Relaxed structures: amorphous Si5Te50Se45

A learned potential made each cell by melting and quenching, and DFT then relaxed it at 0 K.

A cell of the glass, with its volume free (45 Se, 5 Si and 50 Te atoms), relaxed in r2SCAN+rVV10:
100
Lattice="14.8609 0 0 0 14.8609 0 0 0 14.8609" pbc="T T T"
Si 10.754 6.131 -0.001
Te 1.253 13.658 0.301
Se 7.813 1.407 0.391
Si 8.951 9.242 0.395
Se 8.746 6.995 0.733
Te 14.429 5.974 0.801
Si 9.364 2.932 1.063
Te 14.659 9.306 1.109
Te 6.742 9.953 1.423
Te 6.112 4.25 1.459
Te 2.438 8.573 1.631
Se 3.914 12.083 1.55
Se 10.423 10.23 1.834
Se 12.098 6.072 1.891
Se 5.89 13.368 2.003
Se 11.203 2.046 2.093
Si 10.427 14.75 2.059
Se 1.055 1.426 2.182
Se 0.329 12.625 2.392
Te 4.829 0.71 2.704
Se 8.362 4.198 2.695
Te 5.085 6.524 2.78
Se 11.95 13.485 3.169
Se 0.1 3.269 3.372
Se 8.648 14.601 3.503
Te 2.438 4.416 3.581
Se 13.844 9.499 3.611
Te 10.409 8.479 3.803
Te 0.543 14.532 4.196
Te 2.732 8.77 4.436
Se 6.786 6.609 4.72
Te 0.194 7.603 4.796
Se 8.116 8.673 4.825
Si 10.391 13.86 4.813
Se 10.757 5.494 5.073
Te 5.608 11.016 5.116
Te 3.277 12.521 5.068
Te 4.453 0.129 5.41
Te 13.111 1.732 5.362
Se 7.227 2.173 5.489
Se 14.168 12.5 5.742
Se 9.554 11.987 5.752
Te 5.364 3.773 5.981
Se 2.283 5.212 5.984
Te 12.777 4.485 6.251
Se 11.191 0.309 6.505
Se 9.101 2.892 6.772
Te 8.787 5.432 7.1
Se 2.625 3.164 7.228
Te 3.509 8.264 7.627
Te 11.363 11.505 7.585
Te 5.623 10.073 7.709
Te 12.161 7.86 7.821
Se 0.386 12.777 7.785
Se 1.502 9.677 8.043
Se 3.456 0.498 8.598
Te 0.29 3.325 8.551
Te 6.123 5.393 8.559
Se 9.775 7.87 8.66
Te 7.931 13.965 9.024
Te 11.745 3.042 9.053
Se 0.472 5.799 9.15
Te 14.515 14.827 9.107
Te 9.536 10.487 9.31
Te 7.359 1.787 9.519
Te 3.837 12.397 9.654
Se 12.148 14.041 9.881
Se 13.099 8.406 10.123
Te 4.54 2.013 10.255
Se 12.589 10.741 10.429
Se 6.742 7.051 10.569
Te 1.433 9.402 10.745
Te 2.546 6.063 10.877
Se 3.89 10.201 11.038
Te 11.661 5.147 11.13
Te 11.597 1.243 11.249
Te 9.126 13.273 11.386
Te 14.83 11.689 11.534
Te 2.503 13.812 11.634
Se 8.101 5.716 11.919
Se 2.024 2.473 12.047
Te 14.104 3.843 12.014
Te 4.947 0.05 12.478
Te 7.893 1.666 12.499
Te 6.243 4.026 12.655
Te 0.443 6.685 12.691
Te 7.297 11.54 12.677
Se 9.179 9.769 13.027
Se 4.349 6.33 13.132
Se 11.666 7.218 13.142
Se 1.591 8.82 13.599
Te 13.912 14.658 13.678
Te 3.49 2.63 14.073
Se 10.1 4.054 14.071
Se 3.985 11.518 14.135
Se 5.322 9.471 14.244
Te 12.141 12.599 14.223
Te 13.973 3.354 14.695
Se 3.157 5.173 14.798
Se 10.06 13.993 14.776

A cell of the glass, with its volume free (45 Se, 5 Si and 50 Te atoms), relaxed in r2SCAN+rVV10:
100
Lattice="14.9901 0 0 0 14.9901 0 0 0 14.9901" pbc="T T T"
Se 7.465 9.264 0.014
Te 13.447 1.61 0.15
Se 9.745 14.595 0.08
Te 14.879 3.978 0.348
Se 0.046 13.021 0.373
Se 6.023 2.345 0.538
Te 10.565 3.471 0.73
Te 14.797 7.836 0.773
Te 3.201 8.855 0.768
Te 9.758 12.217 0.835
Si 4.515 0.741 0.99
Te 12.633 5.682 0.99
Te 10.898 8.686 1.168
Se 5.959 14.028 1.545
Se 13.178 9.682 1.633
Te 6.021 10.276 1.885
Te 14.675 14.976 2.05
Te 6.844 6.141 2.216
Se 3.367 0.838 3.015
Te 8.563 3.246 3.087
Te 8.113 11.619 3.13
Se 3.267 8.08 3.214
Se 11.687 12.616 3.186
Se 8.939 0.781 3.386
Si 4.637 13.986 3.402
Te 8.309 7.964 3.701
Se 3.521 11.975 3.662
Te 14.195 2.727 3.757
Se 1.448 4.076 3.909
Te 4.767 5.082 3.856
Te 0.925 7.454 4.094
Te 11.284 0.705 4.574
Se 10.196 6.647 4.749
Te 6.091 2.914 4.875
Te 12.771 8.782 5.144
Se 0.215 9.752 5.139
Te 11.224 11.233 5.258
Se 5.657 14.031 5.465
Si 4.703 11.956 5.635
Se 11.107 3.023 5.744
Te 1.038 14.239 5.862
Se 6.199 10.259 5.961
Te 14.224 1.349 6.15
Se 14.034 12.611 6.067
Te 2.381 3.595 6.255
Te 9.721 13.733 6.766
Se 3.468 7.863 6.959
Te 9.002 6.52 7.201
Se 5.396 6.526 7.29
Se 6.442 3.509 7.445
Se 3.345 11.605 7.449
Se 7.828 1.561 7.571
Si 4.662 9.726 7.584
Te 0.166 4.043 7.884
Te 10.091 2.616 8.064
Te 11.694 9.384 8.145
Se 3.915 0.847 8.298
Se 11.215 6.804 8.332
Se 0.865 9.746 8.537
Se 8.802 11.976 8.469
Te 11.756 14.799 8.507
Te 13.255 12.442 8.57
Te 6.644 13.294 9.125
Te 14.242 7.917 9.177
Te 4.143 3.218 9.435
Te 1.447 6.018 9.432
Si 5.87 7.065 9.493
Se 0.993 14.008 9.476
Se 5.523 9.361 9.663
Se 7.911 6.361 9.928
Se 3.322 14.439 10.048
Se 12.345 3.874 10.282
Se 10.298 9.549 10.471
Se 1.845 10.521 10.629
Se 9.304 0.737 10.782
Te 13.317 1.463 10.943
Se 1.986 2.577 10.931
Se 4.472 5.985 10.987
Te 10.525 12.06 11.011
Se 6.099 12.494 11.415
Se 7.965 2.532 11.57
Se 1.271 4.645 11.679
Te 5.732 1.261 11.847
Te 0.076 14.075 11.852
Te 14.612 11.201 12.147
Te 2.235 8.382 12.288
Se 10.215 6.05 12.524
Te 11.091 0.388 12.589
Te 12.474 4.88 12.646
Te 6.417 5.303 12.7
Te 14.426 8.182 12.926
Se 6.748 14.212 12.972
Te 11.071 8.865 13.306
Te 11.99 11.621 13.444
Se 8.021 11.261 13.934
Se 3.071 0.368 14.225
Se 2.646 6.666 14.542
Te 4.655 4.462 14.75
Te 8.803 5.499 14.778
Te 2.575 12.973 14.98

A cell of the glass, with its volume free (45 Se, 5 Si and 50 Te atoms), relaxed in r2SCAN+rVV10:
100
Lattice="14.9031 0 0 0 14.9031 0 0 0 14.9031" pbc="T T T"
Si 0.227 6.285 0.002
Te 3.893 6.56 0.614
Te 9.657 8.588 0.563
Se 10.803 10.808 0.566
Se 13.794 8.015 0.684
Se 13.267 13.16 0.658
Se 3.558 9.15 0.872
Te 3.504 14.025 0.908
Se 9.605 1.971 1.057
Se 7.683 5.129 1.227
Te 8.601 12.708 1.355
Te 6.663 10.651 1.569
Se 1.716 5.853 1.726
Se 5.617 1.969 1.823
Se 0.144 12.094 1.841
Te 12.723 2.585 2.023
Te 12.596 6.704 2.534
Se 0.899 0.235 2.686
Te 0.535 2.785 2.733
Si 6.794 3.706 2.692
Te 8.303 8.914 2.938
Te 2.557 9.471 3.176
Te 13.625 10.364 3.15
Se 11.953 0.495 3.343
Te 4.261 12.839 3.318
Se 6.355 14.216 3.947
Te 11.413 11.761 3.983
Se 5.422 5.004 4.119
Se 8.19 2.823 4.321
Se 14.519 6.635 4.337
Te 3.815 2.471 4.461
Te 4.941 9.361 4.692
Te 2.239 14.899 4.904
Se 11.488 4.619 5.007
Si 7.173 4.454 5.534
Se 8.256 6.465 5.655
Te 0.943 11.148 5.684
Te 11.886 0.956 5.831
Te 7.472 11.878 5.858
Si 13.062 6.045 5.979
Se 9.515 13.411 5.981
Te 5.495 0.387 6.312
Se 0.569 1.299 6.534
Si 10.287 5.842 6.539
Se 11.567 7.721 6.537
Se 13.852 14.389 6.458
Se 2.918 3.473 6.671
Te 11.807 11.759 6.733
Se 13.864 10.077 6.901
Se 2.073 7.296 7.017
Se 8.025 9.682 7.059
Te 3.887 8.908 7.277
Se 2.703 11.294 7.534
Se 6.7 3.816 7.666
Se 14.131 5.188 7.755
Te 5.933 6.264 8.228
Te 5.925 13.204 8.327
Te 3.992 1.952 8.486
Se 10.083 4.689 8.507
Te 2.192 14.755 8.737
Te 3.55 5.667 9.406
Te 8.898 10.679 9.407
Te 12.419 13.831 9.481
Te 8.297 14.101 9.713
Te 12.192 5.617 9.765
Se 10.113 8.41 9.751
Se 0.787 8.825 9.999
Se 12.238 9.642 9.984
Te 14.437 11.77 10.005
Te 14.312 1.31 10.397
Se 4.179 14.217 10.353
Te 5.943 10.681 10.666
Se 2.985 8.753 10.75
Te 6.788 1.302 10.913
Se 0.971 3.324 11.218
Se 8.894 2.715 11.256
Te 4.941 4.215 11.534
Se 3.51 10.923 11.616
Te 7.519 5.518 11.747
Te 14.217 7.642 11.841
Te 11.004 14.283 11.869
Te 12.274 2.09 11.984
Se 9.813 11.715 12.006
Te 10.49 6.466 12.227
Te 11.749 10.101 12.536
Te 1.017 14.345 12.61
Te 14.089 12.069 12.739
Se 7.108 9.739 12.786
Te 5.862 7.553 12.951
Se 1.494 6.974 13.132
Se 3.517 1.494 13.473
Te 1.153 3.045 13.754
Te 8.385 3.476 13.977
Se 10.736 4.598 14.017
Se 5.062 12.688 14.249
Te 7.328 13.962 14.156
Se 13.811 4.527 14.351
Te 4.917 3.327 14.525
Te 14.329 0.582 14.58
Se 10.242 0.022 14.855

A cell of the glass, with its volume free (45 Se, 5 Si and 50 Te atoms), relaxed in r2SCAN+rVV10:
100
Lattice="14.9368 0 0 0 14.9368 0 0 0 14.9368" pbc="T T T"
Se 14.845 13.689 0.039
Te 14.181 9.351 0.367
Te 3.08 6.568 0.525
Si 12.766 13.012 0.822
Se 10.688 4.826 1.022
Se 2.081 11.297 1.047
Te 6.735 0.028 1.2
Se 5.469 6.571 1.467
Te 6.742 4.208 1.819
Te 8.8 1.755 1.914
Se 8.764 12.547 1.864
Si 1.199 13.237 1.885
Se 12.204 3.372 2.097
Se 11.815 14.645 2.13
Te 14.377 4.956 2.161
Te 12.701 10.879 2.159
Te 11.651 6.964 2.284
Se 2.7 14.917 2.338
Te 7.362 10.635 2.579
Se 1.741 6.854 2.686
Se 9.489 8.073 2.939
Te 3.363 10.186 2.984
Se 5.225 11.759 3.624
Te 2.94 4.413 3.712
Se 0.088 13.15 3.862
Te 10.725 13.298 4.03
Si 1.398 0.055 4.241
Se 14.866 1.832 4.351
Se 4.46 2.478 4.692
Te 10.662 5.087 4.911
Se 7.735 1.869 5.02
Se 3.904 6.549 5.033
Se 0.717 9.261 4.982
Te 6.606 14.487 5.004
Si 0.977 3.645 5.29
Te 13.102 9 5.443
Se 14.512 5.379 5.51
Se 9.878 1.247 5.812
Se 8.525 10.867 5.755
Te 10.149 7.722 5.858
Se 12.488 14.2 5.936
Se 2.451 14.614 6.219
Te 1.713 11.083 6.431
Si 3.419 1.74 6.577
Se 5.329 5.925 6.692
Te 12.411 4.168 6.803
Se 7.294 9.154 6.82
Te 4.719 10.188 6.811
Se 12.604 12.068 6.927
Se 9.183 12.621 7.174
Se 1.944 3.313 7.319
Se 7.129 13.823 7.376
Te 9.722 2.912 7.838
Se 1.684 7.069 7.951
Se 4.702 1.056 8.319
Se 10.937 7.165 8.341
Te 13.291 8.405 8.256
Se 14.354 0.462 8.575
Te 1.254 9.472 8.822
Te 3.871 6.28 8.918
Te 12.177 12.473 9.431
Te 4.522 9.491 9.547
Te 5.898 3.01 9.562
Te 9.15 9.303 9.641
Se 13.072 2.022 9.871
Te 10.607 1.308 9.969
Te 7.213 11.352 10.008
Te 3.616 12.196 9.974
Se 0.704 14.262 10.103
Te 9.378 5.347 10.339
Se 14.468 12.055 10.345
Te 7.322 0.262 10.826
Te 1.931 2.337 10.824
Te 14.84 5.053 10.896
Te 13.006 7.176 11.409
Se 8.57 13.046 11.426
Se 11.537 4.845 11.575
Se 1.989 6.518 11.664
Te 10.805 10.061 11.741
Te 4.139 3.767 11.753
Se 6.326 7.471 11.819
Se 7.722 4.099 11.868
Te 0.726 8.743 11.857
Te 12.386 14.546 12.382
Te 4.949 0.396 12.456
Te 2.747 12.033 12.538
Se 4.492 8.669 12.61
Se 1.47 1.371 13.144
Se 7.617 10.747 13.597
Te 6.751 5.691 13.758
Se 11.462 12.677 13.913
Te 5.093 12.939 13.855
Te 9.624 9.135 14.076
Te 9.698 2.294 14.227
Te 12.384 1.655 14.251
Te 14.776 5.041 14.373
Te 2.193 3.528 14.505
Te 5.634 2.25 14.699
Se 12.36 7.613 14.691
Te 5.723 9.768 14.909

A cell of the glass, with its volume free (45 Se, 5 Si and 50 Te atoms), relaxed in r2SCAN+rVV10:
100
Lattice="15.0307 0 0 0 15.0307 0 0 0 15.0307" pbc="T T T"
Se 3.224 8.896 0.011
Te 10.99 2.266 0.241
Se 5.855 0.765 0.849
Se 12.253 0.243 1.089
Se 1.822 12.127 1.162
Se 0.849 0.807 1.414
Te 11.347 11.733 1.485
Te 4.395 11.924 1.49
Te 8.706 6.384 1.646
Te 6.124 7.278 1.671
Se 10.108 8.46 1.847
Se 13.855 1.039 2.616
Se 0.396 6.7 2.659
Te 13.172 10.093 2.984
Te 2.772 14.967 3.043
Te 7.506 10.238 3.231
Se 9.532 11.961 3.346
Te 3.914 4.147 3.384
Te 8.483 14.654 3.354
Te 1.191 4.46 3.758
Se 14.274 12.214 3.833
Te 3.144 10.304 3.879
Se 7.806 2.203 4.082
Se 0.333 8.289 4.433
Se 11.471 1.587 4.688
Se 5.032 14.86 4.897
Te 1.523 1.436 5.042
Te 12.559 3.861 5.087
Te 4.58 8.112 5.094
Se 10.695 8.982 5.28
Te 12.223 12.798 5.352
Te 6.725 11.589 5.466
Te 4.813 4.122 5.938
Se 14.055 7.029 6.014
Te 2.722 12.006 5.973
Te 8.465 7.908 6.053
Te 8.629 14.137 6.131
Te 13.192 0.117 6.279
Te 8.934 2.004 6.316
Te 3.931 1.374 6.499
Te 0.27 10.895 6.706
Se 11.173 4.883 6.883
Te 12.479 8.694 7.066
Se 7.487 9.792 7.364
Se 4.237 8.535 7.536
Se 1.053 3.021 7.786
Se 2.074 7.589 7.975
Se 0.236 14.029 8.023
Te 5.739 13.055 8.317
Te 6.853 2.075 8.426
Se 6.384 6.213 8.464
Se 12.535 1.739 8.675
Te 0.958 9.59 9.034
Te 10.11 11.153 8.962
Se 8.52 5.248 9.154
Te 12.145 4.126 9.332
Te 14.688 5.187 9.292
Te 0.468 1.145 9.374
Te 9.633 7.591 9.503
Te 7.665 14.716 9.505
Te 12.62 12.078 9.613
Te 4.589 4.931 9.72
Se 2.948 0.144 9.928
Se 13.528 7.353 10.636
Te 4.838 11.853 10.587
Se 6.703 10.143 10.923
Te 9.542 2.239 11.451
Se 3.78 8.327 11.482
Te 11.854 14.525 11.467
Te 11.25 6.863 11.629
Se 1.712 7.328 11.632
Te 8.67 11.719 11.622
Se 2.03 3.302 11.7
Si 3.231 1.334 11.812
Se 13.103 10.773 11.753
Se 5.477 1.595 12.14
Te 7.997 4.457 12.075
Te 5.243 6.281 12.107
Se 14.334 14.467 12.23
Se 1.687 11.603 12.562
Se 11.691 2.703 12.825
Si 14.525 12.234 12.865
Te 14.202 5.235 13.248
Se 10.76 13.357 13.317
Se 8.538 7.831 13.411
Se 2.249 0.416 13.678
Si 1.872 2.681 13.921
Se 4.819 12.716 13.963
Te 6.215 8.59 14.138
Te 1.219 7.037 14.217
Si 5.492 2.4 14.296
Te 7.273 12.313 14.365
Se 7.303 3.783 14.533
Te 9.982 9.685 14.494
Se 14.748 9.234 14.602
Si 1.659 10.458 14.616
Te 8.089 15.028 14.818
Se 15.002 3.429 14.932
Se 3.674 3.647 14.992
Se 14.023 12.003 15.028

A cell of the glass, with its volume free (45 Se, 5 Si and 50 Te atoms), relaxed in r2SCAN+rVV10:
100
Lattice="14.8363 0 0 0 14.8363 0 0 0 14.8363" pbc="T T T"
Se 11.469 6.187 0.194
Se 11.783 0.156 0.338
Se 0.077 13.043 0.342
Te 4.453 12.373 0.533
Te 10.681 8.803 0.649
Si 6.349 0.919 0.977
Te 5.316 4.554 1.21
Te 1.792 7.895 1.232
Te 0.662 0.991 1.362
Te 13.49 8.717 1.523
Te 0.015 5.232 1.581
Se 2.453 10.49 1.645
Se 8.269 0.177 1.93
Te 11.095 2.927 1.989
Te 7.532 5.975 2.116
Te 10.33 11.394 2.089
Se 4.813 1.301 2.639
Te 1.682 3.312 2.698
Te 5.618 8.337 2.652
Se 7.903 10.904 2.785
Se 3.57 6.816 2.906
Te 12.953 1.194 3.273
Te 8.934 2.141 3.497
Se 3.915 10.455 3.499
Te 5.298 13.835 3.747
Te 14.756 11.546 3.805
Se 11.029 7.597 3.85
Se 2.844 13.425 4.486
Te 14.159 3.043 4.934
Se 12.873 6.632 4.973
Si 7.95 11.375 5.028
Te 1.135 9.419 5.086
Se 2.026 0.721 5.175
Se 8.692 13.571 5.17
Se 10.294 4.335 5.537
Te 9.066 7.882 5.487
Se 13.966 13.074 5.639
Se 5.861 11.215 5.794
Se 3.674 4.482 6.013
Te 1.607 6.057 6.159
Se 9.546 10.283 6.24
Te 7.604 4.573 6.332
Se 13.906 8.322 6.256
Te 5.563 8.3 6.416
Se 5.512 0.418 6.482
Te 11.848 2.595 6.554
Si 7.563 14.352 7
Se 2.009 0.992 7.507
Te 12.962 11.471 7.6
Te 5.222 5.684 7.682
Te 11.374 13.687 7.681
Se 8.873 1.175 7.856
Se 14.498 0.364 8
Se 1.848 12.24 8.267
Se 13.194 4.132 8.352
Se 4.275 9.389 8.385
Se 9.055 4.706 8.517
Te 5.105 1.908 8.616
Te 1.937 6.953 8.747
Te 11.232 7.989 8.699
Se 7.612 12.87 8.744
Te 4.203 12.646 9.183
Te 8.003 8.512 9.551
Te 13.697 2.019 9.732
Si 8.821 14.595 9.68
Se 11.57 10.288 9.774
Te 0.908 10.52 9.848
Se 10.982 14.061 10.249
Te 0.159 5.528 10.348
Te 5.255 8.192 10.509
Te 4.148 0.134 10.595
Se 11.319 6.409 10.617
Te 7.794 4.427 10.672
Te 1.679 3.224 10.851
Se 14.172 12.052 11.259
Se 7.724 0.66 11.419
Se 3.934 4.465 11.384
Se 0.543 14.058 11.531
Te 8.752 6.959 11.712
Se 2.614 8.117 11.783
Te 8.76 11.446 11.788
Se 6.282 11.142 12.238
Te 11.054 3.308 12.513
Se 13.438 8.15 12.495
Te 11.239 9.544 12.626
Te 9.716 0.558 13.11
Te 3.3 6.174 13.216
Se 6.205 7.151 13.155
Se 3.127 12.105 13.156
Si 1.562 13.727 13.566
Te 0.559 4.459 13.809
Se 9.486 12.742 13.927
Te 13.217 2.301 14.05
Te 14.641 9.757 14.071
Te 12.359 12.711 14.126
Se 2.516 0.824 14.215
Se 6.052 14.132 14.246
Te 5.985 9.554 14.257
Se 6.445 2.814 14.513
Te 9.436 4.772 14.512
